Relaxed structures: I41md NbAs(001) on Fm-3m LaP(100)

8 cells of NbAs(001) on 5 of LaP(100), with [110] along [01-3]; the film is strained by −2.1% and −2.1% in the plane and +2.3% along its normal. The learned potential PET-MAD placed the film on the substrate, for up to three pairs of terminations. DFT then relaxed up to 6 Å on each side of the interface, with the rest of the substrate held and the rest of the film rigid, and the same atoms of each slab alone.

The interface (32 As, 40 La, 32 Nb and 40 P atoms), relaxed in r2SCAN+rVV10:
144
Lattice="4.2778 8.5556 0 -8.5556 4.2778 0 0 0 48" pbc="T T F"
P -0.001 0.009 7.337
P -4.279 4.287 7.337
P -0.001 4.287 7.337
P -4.279 8.565 7.337
P -0.001 8.565 7.337
La -2.137 2.151 7.388
La -6.415 6.429 7.388
La -2.137 6.429 7.388
La 2.141 6.429 7.388
La -2.137 10.707 7.388
La 0.003 0.008 10.331
P -2.145 2.144 10.299
La -4.275 4.286 10.331
La 0.003 4.286 10.331
P -6.423 6.421 10.299
P -2.145 6.422 10.299
P 2.133 6.421 10.299
La -4.275 8.564 10.331
La 0.003 8.564 10.331
P -2.145 10.699 10.299
P 0 0 13.312
La -2.139 2.139 13.312
P -4.278 4.278 13.312
P 0 4.278 13.312
La -6.417 6.417 13.312
La -2.139 6.417 13.312
La 2.139 6.417 13.312
P -4.278 8.556 13.312
P 0 8.556 13.312
La -2.139 10.694 13.312
La 0 0 16.336
P -2.139 2.139 16.336
La -4.278 4.278 16.336
La 0 4.278 16.336
P -6.417 6.417 16.336
P -2.139 6.417 16.336
P 2.139 6.417 16.336
La -4.278 8.556 16.336
La 0 8.556 16.336
P -2.139 10.694 16.336
P 0 0 19.361
La -2.139 2.139 19.361
P -4.278 4.278 19.361
P 0 4.278 19.361
La -6.417 6.417 19.361
La -2.139 6.417 19.361
La 2.139 6.417 19.361
P -4.278 8.556 19.361
P 0 8.556 19.361
La -2.139 10.694 19.361
La 0 0 22.386
P -2.139 2.139 22.386
La -4.278 4.278 22.386
La 0 4.278 22.386
P -6.417 6.417 22.386
P -2.139 6.417 22.386
P 2.139 6.417 22.386
La -4.278 8.556 22.386
La 0 8.556 22.386
P -2.139 10.694 22.386
La 2.139 6.412 25.312
P -4.268 8.517 25.348
P -0.009 8.585 25.348
La -2.141 2.148 25.405
P -8.528 4.284 25.351
P -0.028 4.262 25.35
La -6.415 6.398 25.405
La -2.149 6.408 25.41
La -2.128 10.693 25.41
P -4.278 4.273 25.536
La 0.094 4.335 28.239
P 2.139 6.407 28.217
La 0.077 8.435 28.233
La 4.185 8.478 28.239
La -4.354 8.656 28.234
La -4.277 4.268 28.603
P -1.987 2.094 28.67
P -6.568 6.44 28.669
P -2.105 6.557 28.695
P -2.172 10.534 28.695
Nb 0 2.127 30.739
Nb 2.139 6.404 30.673
Nb -2.139 8.543 30.701
Nb -5.449 7.35 30.826
Nb 1.171 9.737 30.826
Nb -1.203 5.448 30.857
Nb -3.075 11.638 30.857
Nb -4.278 4.265 31.211
As 1.008 4.31 31.671
As 0.043 7.547 31.664
As 3.269 8.498 31.671
As -4.321 9.539 31.664
As -3.275 6.515 31.847
As -1.003 10.57 31.847
As -2.056 3.235 31.853
As -6.5 5.295 31.852
Nb -1.584 6.961 33.739
Nb 1.61 8.037 33.71
Nb -5.888 9.048 33.71
Nb -2.694 10.124 33.739
Nb -3.735 2.676 33.81
Nb -0.501 3.739 33.782
Nb -8.054 4.79 33.782
Nb -4.82 5.853 33.81
As 0.561 5.896 34.749
As -4.839 11.189 34.749
As -1.607 1.589 34.779
As -5.914 3.706 34.786
As -2.641 4.823 34.786
As -6.949 6.94 34.779
As -3.747 8.011 34.773
As -0.53 9.073 34.773
Nb -2.138 3.195 36.753
Nb 1.07 4.265 36.753
Nb -6.416 5.334 36.753
Nb -3.207 6.404 36.753
Nb 0.001 7.473 36.753
Nb 3.209 8.543 36.753
Nb -4.277 9.612 36.753
Nb -1.069 10.682 36.753
As 0.001 2.124 37.764
As -4.277 4.263 37.764
As -1.068 5.333 37.764
As 2.14 6.402 37.764
As -5.346 7.472 37.764
As -2.138 8.541 37.764
As 1.071 9.611 37.764
As -3.207 11.75 37.764
Nb -1.6 1.593 39.764
Nb -5.878 3.732 39.764
Nb -2.669 4.802 39.764
Nb 0.539 5.871 39.764
Nb -6.947 6.941 39.764
Nb -3.739 8.01 39.764
Nb -0.53 9.079 39.764
Nb -4.808 11.218 39.764
As -3.742 2.661 40.742
As -0.534 3.731 40.742
As -8.02 4.8 40.742
As -4.812 5.87 40.742
As -1.603 6.939 40.742
As 1.605 8.008 40.742
As -5.881 9.078 40.742
As -2.673 10.147 40.742

The strained slab of I41md NbAs(001) alone (32 As and 32 Nb atoms), relaxed in r2SCAN+rVV10:
64
Lattice="4.2778 8.5556 0 -8.5556 4.2778 0 0 0 23.04" pbc="T T F"
Nb 0.002 2.121 6.57
Nb -4.276 4.26 6.57
Nb -1.068 5.329 6.57
Nb 2.141 6.399 6.57
Nb -5.345 7.468 6.57
Nb -2.137 8.538 6.57
Nb 1.071 9.607 6.57
Nb -3.207 11.746 6.57
As -2.137 3.19 7.45
As 1.071 4.26 7.45
As -6.415 5.329 7.45
As -3.207 6.399 7.45
As 0.002 7.468 7.45
As 3.21 8.537 7.45
As -4.276 9.607 7.45
As -1.068 10.676 7.45
Nb -3.741 2.656 9.429
Nb -0.533 3.726 9.429
Nb -8.019 4.795 9.429
Nb -4.811 5.865 9.429
Nb -1.603 6.934 9.429
Nb 1.606 8.004 9.429
Nb -5.88 9.073 9.429
Nb -2.672 10.143 9.429
As -1.603 1.587 10.443
As -5.88 3.726 10.443
As -2.672 4.795 10.443
As 0.536 5.865 10.443
As -6.95 6.934 10.443
As -3.741 8.004 10.443
As -0.533 9.073 10.443
As -4.811 11.212 10.443
Nb -2.137 3.191 12.412
Nb 1.072 4.261 12.412
Nb -6.414 5.33 12.412
Nb -3.206 6.4 12.412
Nb 0.002 7.469 12.412
Nb 3.211 8.539 12.412
Nb -4.275 9.608 12.412
Nb -1.067 10.678 12.412
As 0.003 2.12 13.424
As -4.275 4.259 13.424
As -1.067 5.329 13.424
As 2.142 6.398 13.424
As -5.345 7.468 13.424
As -2.136 8.537 13.424
As 1.072 9.607 13.424
As -3.206 11.745 13.424
Nb -1.598 1.589 15.424
Nb -5.876 3.728 15.424
Nb -2.668 4.798 15.424
Nb 0.541 5.867 15.424
Nb -6.945 6.936 15.424
Nb -3.737 8.006 15.424
Nb -0.529 9.075 15.424
Nb -4.807 11.214 15.424
As -3.741 2.657 16.402
As -0.532 3.727 16.402
As -8.019 4.796 16.402
As -4.81 5.866 16.402
As -1.602 6.935 16.402
As 1.607 8.004 16.402
As -5.88 9.074 16.402
As -2.671 10.143 16.402
